Relaxed surfaces of TlKHg2Te4 (I-42m)

Miller indices refer to the conventional cell with roughly a = 7.7 Å, c = 9.4 Å. A slab's termination, or an adsorbate's site, needn't be the most stable one. Unless it was free, the lattice is the bulk crystal's, which may come from another functional.

A (101) slab (12 Hg, 6 K, 24 Te and 6 Tl atoms), relaxed in r2SCAN+rVV10 with the first 18 atoms held:
48
Lattice="7.2137 0 0 -1.2433 13.1341 0 0 0 33.488" pbc="T T F"
K 1.742 5.766 13.756
K 4.727 12.333 13.756
Te 5.614 6.236 14.486
Te 1.386 12.803 14.486
Hg 5.349 3.444 15.25
Hg 1.12 10.011 15.25
Te 2.697 3.761 16.398
Te 5.682 10.328 16.398
Tl 1.742 1.122 16.744
Tl 4.727 7.689 16.744
Te 6.158 1.344 17.09
Te 1.929 7.911 17.09
Hg 1.12 5.366 18.238
Hg 4.105 11.933 18.238
Te 5.682 6.28 19.002
Te 1.454 12.847 19.002
K 4.727 3.044 19.732
K 0.499 9.611 19.732
K 3.182 2.48 7.907
Te 6.824 2.615 8.239
Te 2.751 9.14 8.262
Hg 7.049 0.317 9.611
Hg 2.896 6.879 9.638
Te -0.402 7 10.324
Tl 1.714 10.647 10.407
Te 3.863 0.261 10.459
Tl 6.065 4.262 10.529
Te 3.162 4.449 10.746
Te 6.086 11.024 10.691
Hg 1.794 1.085 12.036
Hg 4.834 7.776 12.027
Te -0.214 2.769 12.849
Te 2.717 9.322 12.839
Te 4.036 10.098 20.598
Te 1.09 3.689 20.71
Hg 1.643 1.115 21.439
Hg 4.724 7.578 21.482
Te 5.351 1.223 22.687
Te 1.098 7.832 22.87
Tl 3.188 11.601 22.932
Te 0.333 11.941 22.889
Tl 0.165 5.113 23.137
Te 4.556 5.548 23.293
Hg 3.302 2.577 23.776
Hg 6.182 9.012 23.973
Te 4.193 10.263 25.248
Te 1.327 3.575 25.268
K 7.145 0.316 25.519

A (101) slab (6 Hg, 3 K, 12 Te and 3 Tl atoms), relaxed in r2SCAN+rVV10 with the first 8 atoms held:
24
Lattice="7.8106 0 0 3.9053 6.0651 0 0 0 32.7582" pbc="T T F"
K 3.905 4.586 13.756
Te 1.702 2.031 14.486
Hg 3.905 0.296 15.25
Te 6.109 4.304 16.398
Tl 7.811 2.072 16.744
Te 10.014 5.905 17.09
Hg 3.905 3.847 18.238
Te 1.702 2.112 19.002
K 7.414 4.089 7.883
Te 5.443 1.137 8.102
Hg 7.472 0.142 9.564
Te 9.704 3.508 10.327
Tl 3.756 1.333 10.514
Te 5.769 5.166 10.682
Hg 7.984 2.231 12.069
Te 5.483 1.35 12.796
K 7.677 5.466 19.532
Te 5.622 2.753 20.227
Te 10.296 5.436 21.965
Tl 4.204 3.182 22.586
Hg 7.801 1.29 23.357
Hg 7.993 5.172 23.441
Te 2.627 1.424 24.189
Te 6.354 3.304 24.626

A (001) slab (6 Hg, 3 K, 12 Te and 3 Tl atoms), relaxed in r2SCAN+rVV10:
24
Lattice="7.8106 0 0 0 7.8106 0 0 0 29.4815" pbc="T T F"
Te 6.195 1.805 8.205
Te 1.616 6.006 8.205
Hg 0 3.905 8.3
Tl 0 0 9.77
K 3.905 3.905 10.159
Te 1.57 1.716 11.49
Hg 0 3.905 11.493
Te 6.241 6.095 11.49
Hg 3.905 0 13.142
Te 5.524 2.148 13.149
Te 2.287 5.663 13.149
K 0 0 14.741
Tl 3.905 3.905 14.741
Hg 3.905 0 16.34
Te 2.287 2.148 16.333
Te 5.524 5.663 16.333
Te 6.241 1.716 17.991
Hg 0 3.905 17.988
Te 1.57 6.095 17.991
K 3.905 3.905 19.323
Tl 0 0 19.712
Hg 0 3.905 21.181
Te 1.616 1.805 21.276
Te 6.195 6.006 21.276

A (301) slab (14 Hg, 7 K, 28 Te and 7 Tl atoms), relaxed in r2SCAN+rVV10 with the first 21 atoms held:
56
Lattice="7.8106 0 0 3.9053 14.4589 0 0 0 32.6402" pbc="T T F"
Te 5.607 11.379 13.261
Hg 7.811 5.647 13.42
Te 2.204 1.524 14.031
K 3.905 7.881 14.047
Te 10.014 14.239 14.063
Hg 7.811 10.115 14.674
Te 5.607 4.383 14.833
Tl 3.905 12.349 15.3
Te 1.702 5.856 15.768
Hg 3.905 0.124 15.927
Te 10.014 10.46 16.538
K 7.811 2.358 16.554
Te 6.109 8.716 16.57
Hg 3.905 4.592 17.18
Te 5.607 13.32 17.34
Tl 7.811 6.826 17.807
Te 5.607 0.333 18.274
Hg 3.905 9.06 18.434
Te 6.109 4.937 19.044
Te 2.204 3.193 19.077
K 7.811 11.294 19.061
Tl 4.642 13.451 7.17
Te 9.025 7.528 7.426
Te 9.54 13.509 8.45
K 6.973 5.341 8.892
Te 3.113 11.157 8.875
Tl 7.623 9.797 9.12
Hg 3.164 7.512 9.178
Te 5.524 14.185 10.149
Hg 3.843 1.153 10.305
Te 5.321 7.827 10.723
Te 5.804 2.848 10.962
Te 1.805 5.246 11.386
Hg 3.692 10.196 11.521
K 8.424 12.429 11.559
Hg 7.852 1.077 12.037
Te 8.963 9.108 12.295
Tl 3.64 3.654 12.879
Hg 4.057 14.425 19.598
Te 9.209 7.823 20.084
Tl 3.9 1.258 20.347
Te 5.175 9.983 20.735
Hg 8.075 4.296 20.972
K 3.765 5.657 21.344
Hg 6.866 7.865 21.603
Te 5.797 14.096 21.618
Te 9.521 12.101 22.141
Te 5.363 2.358 22.531
Tl 3.615 10.223 23.19
Hg 2.928 2.97 23.359
Hg 7.306 11.749 23.553
Te 8.42 4.17 23.692
Te 5.974 6.886 24.014
Te 3.307 7.561 24.118
K 7.411 0.04 24.174
Te 5.26 11.518 25.194

A (102) slab (14 Hg, 7 K, 28 Te and 7 Tl atoms), relaxed in r2SCAN+rVV10 with the first 17 atoms held:
56
Lattice="7.8106 0 0 0 18.1703 0 0 0 29.2668" pbc="T T F"
Te 2.204 5.975 12.328
Te 6.109 7.26 13.508
Te 5.607 15.913 13.764
K 0 0.396 13.915
Hg 0 4.938 13.915
Tl 0 9.481 13.915
Hg 0 14.024 13.915
Te 5.607 3.049 14.067
Te 6.109 11.703 14.323
Te 2.204 12.987 15.503
Te 1.702 3.471 15.759
Hg 3.905 1.581 15.91
K 3.905 6.124 15.91
Hg 3.905 10.666 15.91
Tl 3.905 15.209 15.91
Te 1.702 8.777 16.061
Te 2.204 17.43 16.318
Tl 6.512 12.453 6.947
Te 0.994 4.072 7.386
Te 1.45 16.83 7.456
Te 1.795 12.343 7.805
K 3.654 1.161 8.225
Hg 3.019 14.847 8.51
Hg 3.137 4.667 8.784
Hg 7.731 2.336 9.137
Te 5.583 14.297 9.371
Te 5.533 10.203 9.563
Tl 7.477 16.407 9.599
Hg 0.316 11.098 9.704
Te 5.463 4.62 9.976
K 7.667 7.332 10.076
Te 6.229 0.616 10.5
Te 2.283 1.226 11.468
Te 1.383 15.188 11.709
Te 1.866 9.869 11.761
Hg 4.593 8.931 11.857
K 3.852 12.755 11.904
Tl 3.672 3.605 12.11
Hg 3.472 17.089 12.403
Te 6.269 0.42 17.33
K 7.705 11.637 17.535
Tl 7.747 2.835 17.928
Te 5.711 14.557 18.04
Te 5.193 9.399 18.307
Hg 7.597 8.059 18.386
Te 5.775 4.801 18.655
Hg 0.51 17.217 18.705
Hg 4.007 12.691 18.861
Hg 3.635 3.247 19.043
Te 1.557 6.224 19.233
K 4.059 17.276 19.605
Te 1.617 1.815 20.09
Te 2.259 11.301 20.303
Tl 4.154 7.29 20.492
Te 0.241 13.192 20.743
Te 1.12 15.755 20.973

A (111) slab (28 Hg, 14 K, 56 Te and 14 Tl atoms), relaxed in r2SCAN+rVV10 with the first 40 atoms held:
112
Lattice="12.1302 0 0 -10.0585 19.6691 0 0 0 32.1716" pbc="T T F"
Hg 8.876 1.438 13.258
Hg 6.362 6.355 13.258
Hg 3.847 11.272 13.258
Hg 1.332 16.189 13.258
Te 2.031 4.539 13.685
Te -0.16 8.824 13.685
Te -2.998 14.374 13.685
Te -5.189 18.659 13.685
K 4.586 2.345 14.445
Tl 2.072 7.263 14.445
K -0.443 12.18 14.445
Tl -2.958 17.097 14.445
Te 1.076 0.55 14.899
Te -3.953 10.385 14.899
Te -1.761 5.302 15.509
Te -6.791 15.137 15.509
Hg 0.296 3.253 15.631
Hg -2.218 8.171 15.631
Hg -4.733 13.088 15.631
Hg -7.247 18.005 15.631
Te 8.096 1.437 16.058
Te 5.905 5.723 16.058
Te 3.067 11.272 16.058
Te 0.876 15.557 16.058
Tl 8.137 4.161 16.818
K 5.622 9.078 16.818
Tl 3.108 13.996 16.818
K 0.593 18.913 16.818
Te 2.112 7.283 17.272
Te -2.917 17.118 17.272
Te 4.304 2.201 17.882
Te -0.726 12.035 17.882
Hg 6.362 0.152 18.004
Hg 3.847 5.069 18.004
Hg 1.332 9.986 18.004
Hg -1.182 14.903 18.004
Te -0.16 2.621 18.432
Te -2.998 8.17 18.432
Te -5.189 12.456 18.432
Te -8.027 18.005 18.432
Te 0.599 18.259 7.749
Te 8.986 2.954 7.789
Te 3.565 14.524 7.9
Te -0.842 13.476 8.006
Te 4.863 5.256 8.363
Hg -1.12 4.47 8.609
Te 2.159 10.107 9.016
Hg 2.489 16.871 9.09
Te -4.669 15.693 9.187
Te -3.528 18.184 9.216
Te 0.878 6.05 9.261
Hg 10.341 0.696 9.354
Tl 1.54 12.886 9.374
Tl 7.112 4.213 9.603
Hg 2.738 4.035 9.698
K 5.323 8.511 9.689
Te -2.122 11.701 9.691
Hg 4.918 13.236 9.807
Te 2.864 1.313 10.002
K -0.981 16.166 10.243
Hg -3.506 13.769 10.917
Hg 5.399 0.229 11.033
Te 8.074 6.618 11.188
Hg 1.077 9.543 11.365
Te 10.95 2.238 11.545
Te -5.964 11.833 11.694
Te -8.821 17.394 11.691
Te 6.655 2.613 11.938
Tl -3.191 9.724 11.988
Tl 1.115 0.604 12.078
K -0.887 5.671 12.202
Te 1.931 13.378 12.196
K -6.101 15.559 12.309
Te 4.208 8.392 12.999
Te -0.763 18.193 13.042
K -0.68 5.999 18.655
K -5.612 15.755 19.08
Tl 2.15 1.018 19.221
Tl -2.949 10.961 19.205
Hg 4.356 11.247 19.555
Te 7.94 4.31 19.679
Hg 6.696 6.738 19.666
Te 3.101 13.677 19.701
Te 0.026 18.409 20.081
Te -3.911 18.719 20.58
Hg 10.355 1.416 20.674
Hg 0.826 4.163 20.734
Te 5.479 8.978 20.716
Te 0.967 9.458 20.684
Hg 2.461 17.156 20.742
Te 3.52 4.918 20.812
Te -1.07 14.923 20.829
Hg -1.677 8.139 21.298
Tl 2.952 7.652 21.476
K 5.76 2.321 21.634
Hg -3.385 15.71 21.811
Te -2.541 10.662 22.022
Hg -6.391 18.523 22.002
Te 2.211 1.168 22.09
Te -0.689 5.81 22.438
K 0.82 12.481 22.358
Tl 4.459 13.705 22.644
Tl -1.649 18.381 22.723
Tl 8.51 4.973 22.8
Te 9.216 1.977 23.093
Te -5.712 16.08 23.088
Te 2.415 15.946 23.168
Te 5.956 6.551 23.667
Te 3.924 10.712 23.675
K 1.696 19.271 23.737
K 7.1 9.698 24.068
Te 3.572 7.983 24.305

A (310) slab (28 Hg, 14 K, 56 Te and 14 Tl atoms), relaxed in r2SCAN+rVV10 with the first 40 atoms held:
112
Lattice="13.1928 0 0 6.6637 17.3758 0 0 0 32.8496" pbc="T T F"
Te 8.763 1.706 13.637
Te 5.499 10.394 13.637
Tl 2.312 0.869 13.955
K 13.873 5.213 13.955
Tl 12.24 9.557 13.955
K 10.608 13.901 13.955
Te 6.834 5.939 14.272
Te 16.762 14.627 14.272
Te 3.805 3.016 15.031
Te 13.733 11.704 15.031
Hg 11.221 1.738 15.19
Hg 9.588 6.082 15.19
Hg 7.956 10.425 15.19
Hg 6.324 14.769 15.19
Te 15.96 7.583 15.349
Te 12.695 16.271 15.349
Te 11.755 7.788 16.107
Te 8.491 16.476 16.107
K 6.936 2.606 16.425
Tl 5.304 6.95 16.425
K 16.865 11.294 16.425
Tl 15.232 15.638 16.425
Te 13.09 3.332 16.742
Te 9.826 12.02 16.742
Te 10.061 0.41 17.501
Te 6.797 9.098 17.501
Hg 2.652 3.475 17.66
Hg 14.213 7.819 17.66
Hg 12.58 12.163 17.66
Hg 10.948 16.507 17.66
Te 9.023 4.977 17.819
Te 5.759 13.665 17.819
Te 4.819 5.182 18.577
Te 14.747 13.869 18.577
K 0 0 18.895
Tl 11.561 4.344 18.895
K 9.928 8.688 18.895
Tl 8.296 13.032 18.895
Te 6.154 0.726 19.212
Te 16.082 9.414 19.212
Te 12.487 7.593 7.505
Te 10.213 15.675 7.73
Tl 15.171 6.183 8.142
Te 18.999 16.247 8.471
K 13.628 10.517 8.76
K 4.144 1.686 8.962
Te 10.293 8.468 8.95
Te 10.669 2.52 9.09
Te 7.452 11.739 9.154
Hg 17.548 14.322 9.508
Hg 5.865 9.618 9.596
Tl 11.958 15.09 9.779
Hg 8.235 16.144 9.767
Hg 12.928 3.463 10.15
Te 4.332 7.529 10.15
Te 14.414 16.476 10.222
Te 6.386 3.92 10.404
Hg 9.958 11.117 10.354
Te 16.47 12.055 10.432
Te 2.191 4.345 10.624
Te 12.163 12.611 11.059
Tl 8.991 3.17 11.207
K 7.789 7.064 11.246
Hg 11.402 7.332 11.23
Te 10.16 17.018 11.639
Tl 6.149 12.303 11.746
K 17.62 17.038 11.658
Te 13.829 8.666 11.76
Te 7.355 14.663 12.532
Te 10.668 5.137 12.684
Hg 3.511 8.309 12.705
Hg 5.358 3.709 12.89
Hg 15.339 12.463 12.922
Hg 13.881 16.689 12.86
Te 9.542 9.761 12.951
Te 13.027 1.842 13.059
Hg 17.276 13.153 19.933
Hg 7.512 6.086 20.025
Te 12.74 6.718 19.991
Te 10.257 14.821 20.027
Hg 9.054 0.742 20.104
Hg 5.441 8.044 20.105
Te 2.042 2.679 20.369
Te 12.295 10.85 20.442
K 2.588 6.16 21.042
Te 7.792 11.051 20.954
Tl 4.704 2.199 21.163
Te 10.771 2.795 21.24
Tl 14.929 10.305 21.596
K 13.278 13.898 21.784
Hg 11.301 8.606 21.928
Hg 9.119 16.375 22.062
Hg 13.31 1.781 22.232
Te 6.805 3.834 22.21
Te 9.09 6.994 22.326
Hg 10.056 11.77 22.254
Te 6.369 16.221 22.262
Te 15.644 16.409 22.33
Te 16.541 12.528 22.44
Te 4.759 7.995 23.046
Hg 13.218 17.277 22.97
K 12.122 5.268 23.296
Hg 4.751 5.112 23.437
K 6.582 13.009 23.536
Te 4.078 0.577 23.698
Tl 7.591 9.251 23.79
Te 15.049 8.82 23.99
Tl 10.969 0.731 24.196
Te 2.212 4.959 24.508
Te 12.237 9.402 24.608
Te 11.505 12.081 24.552
Te 1.001 2.501 24.798

A (100) slab (20 Hg, 10 K, 40 Te and 10 Tl atoms), relaxed in r2SCAN+rVV10 with the first 24 atoms held:
80
Lattice="9.281 0 0 0 15.6213 0 0 0 35.0866" pbc="T T F"
Te 7.796 1.702 15.591
Te 1.485 6.109 15.591
Te 7.796 9.512 15.591
Te 1.485 13.92 15.591
Te 3.155 2.204 16.093
Te 6.126 5.607 16.093
Te 3.155 10.014 16.093
Te 6.126 13.418 16.093
Hg 2.32 0 17.794
Hg 6.961 0 17.794
K 0 3.905 17.794
Tl 4.64 3.905 17.794
Hg 2.32 7.811 17.794
Hg 6.961 7.811 17.794
K 0 11.716 17.794
Tl 4.64 11.716 17.794
Te 6.126 2.204 19.496
Te 3.155 5.607 19.496
Te 6.126 10.014 19.496
Te 3.155 13.418 19.496
Te 1.485 1.702 19.998
Te 7.796 6.109 19.998
Te 1.485 9.512 19.998
Te 7.796 13.92 19.998
Te 0.305 6.501 7.561
Te 8.979 9.153 7.577
Te 2.989 2.41 8.052
Te 6.315 13.21 8.066
Te 5.611 6.823 8.36
Te 3.676 8.828 8.356
Hg 3.056 0.214 9.591
Hg 6.244 15.416 9.594
Hg 2.021 6.758 9.662
Hg 7.272 8.886 9.683
Tl 4.598 4.115 9.781
Tl 4.696 11.519 9.794
K 0.129 3.737 9.966
K 9.178 11.902 9.978
Te 6.413 2.111 10.99
Te 2.889 13.527 10.999
Te 3.075 5.474 11.808
Te 6.194 10.147 11.83
Te 7.687 5.991 12.171
Te 1.585 9.631 12.19
Te 1.668 1.7 12.28
Te 7.632 13.933 12.29
K 4.654 0.019 13.676
Tl 0.01 0.012 13.817
K 4.634 7.8 13.825
Tl 9.275 7.8 13.76
Hg 1.601 3.787 14.066
Hg 7.753 4.015 14.062
Hg 1.523 11.588 14.093
Hg 7.681 11.842 14.067
Hg 3.617 3.182 21.313
Hg 7.773 11.545 21.393
K 4.74 7.758 21.604
Hg 1.754 11.83 21.554
Tl 9.202 7.81 21.666
K 4.713 15.305 21.691
Tl 0.025 0.027 21.789
Hg 6.151 4.32 21.855
Te 8.063 2.331 23.228
Te 1.527 13.867 23.426
Te 1.557 6.168 23.526
Te 8.259 9.831 23.488
Te 3.944 10.725 23.727
Hg 2.375 8.634 24.096
Te 3.501 2.16 24.445
Te 5.996 6.037 24.444
Hg 6.039 0.964 24.485
Te 6.55 13.883 24.552
Hg 6.031 8.698 25.202
K 8.799 4.555 25.753
Hg 2.862 15.597 25.862
Tl 3.518 5.116 25.962
K 9.161 12.099 26.08
Tl 4.791 12.31 26.149
Te 6.189 10.224 27.467
Te 2.755 13.62 27.641

A (103) slab (16 Hg, 8 K, 32 Te and 8 Tl atoms), relaxed in r2SCAN+rVV10 with the first 22 atoms held:
64
Lattice="13.1928 0 0 -4.6242 14.9212 0 0 0 27.065" pbc="T T F"
Te 11.693 1.842 11.525
Te 9.381 9.303 11.525
K 1.632 0.506 12.094
K -0.68 7.966 12.094
Te 3.459 3.379 12.664
Te 1.147 10.84 12.664
Hg 5.917 1.834 12.813
Te 7.664 4.157 12.778
Hg 3.604 9.294 12.813
Te 5.351 11.617 12.778
Tl 10.201 3.161 13.533
Tl 7.889 10.622 13.533
Hg 1.292 4.489 14.252
Te -1.462 5.417 14.287
Hg -1.02 11.95 14.252
Te -3.774 12.878 14.287
Te 2.445 7.153 14.401
Te 0.133 14.614 14.401
K 5.577 5.817 14.971
K 3.265 13.277 14.971
Te 9.716 1.23 15.54
Te 7.404 8.69 15.54
Tl -3.361 13.797 7.1
Te 1.117 1.872 7.751
Te 10.769 7.805 8.021
Te 1.96 10.652 8.275
Hg -0.026 8.897 8.55
Te 5.363 3.549 8.66
Te 7.145 13.179 8.834
Hg 3.684 1.445 8.92
K 5.197 10.311 9.371
K 8.654 2.791 9.571
Te -1.329 13.723 9.678
Hg 0.191 3.437 9.816
Te 10.394 5.829 9.883
Te 1.127 6.024 9.877
Hg 8.627 11.465 10.199
Tl 1.152 12.507 10.333
Tl 3.767 5.12 10.362
Hg 7.91 6.597 10.772
Hg 5.549 14.311 10.871
Te 2.819 14.808 10.969
Te 5.333 7.393 11.155
Te 0.592 1.744 15.418
Te -1.225 9.274 16.101
Tl 3.135 0.951 16.401
Hg 10.189 7.23 16.394
Hg 5.36 10.183 16.482
Hg 7.758 14.561 16.499
Hg 7.258 1.859 16.596
Tl 1.413 8.281 16.801
Te 4.888 3.128 17.071
Te 8.533 5.239 17.305
Te 2.844 10.692 17.336
K 11.878 3.74 17.5
K 9.504 11.146 17.49
Te 6.499 12.629 17.859
Hg 4.301 5.88 18.337
Te 1.62 5.981 18.48
Te -2.092 14.174 18.619
Te 6.823 6.692 18.902
Te 7.678 0.089 18.973
Hg 0.505 14.45 18.979
Tl 4.164 12.284 19.952
